Relaxed structures: LiAgAt2

In LiAgAt2, a fraction x of the Ag atoms was replaced by Au. Every composition used one cell of 12 atoms with 3 of these sites, and the atoms and the lattice relaxed.

LiAgAt2 (P3m1), relaxed in HSE06:
{"group": "P3m1", "cell": {"a": 4.767, "c": 7.7}, "sites": [["Ag", "1b", "1/3", "2/3", 0.4919], ["At", "1a", 0, 0, 0.6265], ["At", "1b", "1/3", "2/3", 0.1101], ["Li", "1a", 0, 0, 0.0016]]}

LiAgAt2 (P3m1), relaxed in PBEsol:
{"group": "P3m1", "cell": {"a": 4.691, "c": 7.518}, "sites": [["Ag", "1b", "1/3", "2/3", 0.5062], ["At", "1a", 0, 0, 0.3773], ["At", "1b", "1/3", "2/3", 0.8889], ["Li", "1a", 0, 0, 0.9975]]}

LiAgAt2 (P3m1), relaxed in r2SCAN:
{"group": "P3m1", "cell": {"a": 4.756, "c": 7.681}, "sites": [["Ag", "1b", "1/3", "2/3", 0.4924], ["At", "1a", 0, 0, 0.6251], ["At", "1b", "1/3", "2/3", 0.1111], ["Li", "1a", 0, 0, 0.0015]]}

Li3Ag2AuAt6 (P31m), relaxed in PBEsol:
{"group": "P31m", "cell": {"a": 8.12, "c": 7.48}, "sites": [["Ag", "2b", "1/3", "2/3", 0.5054], ["At", "1a", 0, 0, 0.8863], ["At", "2b", "1/3", "2/3", 0.8905], ["At", "3c", 0, 0.6687, 0.3792], ["Au", "1a", 0, 0, 0.5036], ["Li", "3c", 0, 0.6675, 0.9968]]}

Li3AgAu2At6 (P31m), relaxed in PBEsol:
{"group": "P31m", "cell": {"a": 8.121, "c": 7.434}, "sites": [["Ag", "1a", 0, 0, 0.5067], ["At", "1a", 0, 0, 0.8945], ["At", "2b", "1/3", "2/3", 0.8875], ["At", "3c", 0, 0.665, 0.3821], ["Au", "2b", "1/3", "2/3", 0.4996], ["Li", "3c", 0, 0.6651, 0.996]]}

Li3AgAu2At6 (P31m), relaxed in r2SCAN:
{"group": "P31m", "cell": {"a": 8.219, "c": 7.586}, "sites": [["Ag", "1a", 0, 0, 0.5102], ["At", "1a", 0, 0, 0.8961], ["At", "2b", "1/3", "2/3", 0.886], ["At", "3c", 0, 0.6642, 0.3807], ["Au", "2b", "1/3", "2/3", 0.4995], ["Li", "3c", 0, 0.6642, 0.9967]]}

LiAuAt2 (P3m1), relaxed in HSE06:
{"group": "P3m1", "cell": {"a": 4.735, "c": 7.574}, "sites": [["At", "1a", 0, 0, 0.382], ["At", "1b", "1/3", "2/3", 0.8888], ["Au", "1b", "1/3", "2/3", 0.5024], ["Li", "1a", 0, 0, 0.9967]]}

LiAuAt2 (P3m1), relaxed in PBEsol:
{"group": "P3m1", "cell": {"a": 4.694, "c": 7.381}, "sites": [["At", "1a", 0, 0, 0.6138], ["At", "1b", "1/3", "2/3", 0.1096], ["Au", "1b", "1/3", "2/3", 0.5027], ["Li", "1a", 0, 0, 0.0039]]}

LiAuAt2 (P3m1), relaxed in r2SCAN:
{"group": "P3m1", "cell": {"a": 4.744, "c": 7.532}, "sites": [["At", "1a", 0, 0, 0.3855], ["At", "1b", "1/3", "2/3", 0.89], ["Au", "1b", "1/3", "2/3", 0.4978], ["Li", "1a", 0, 0, 0.9966]]}
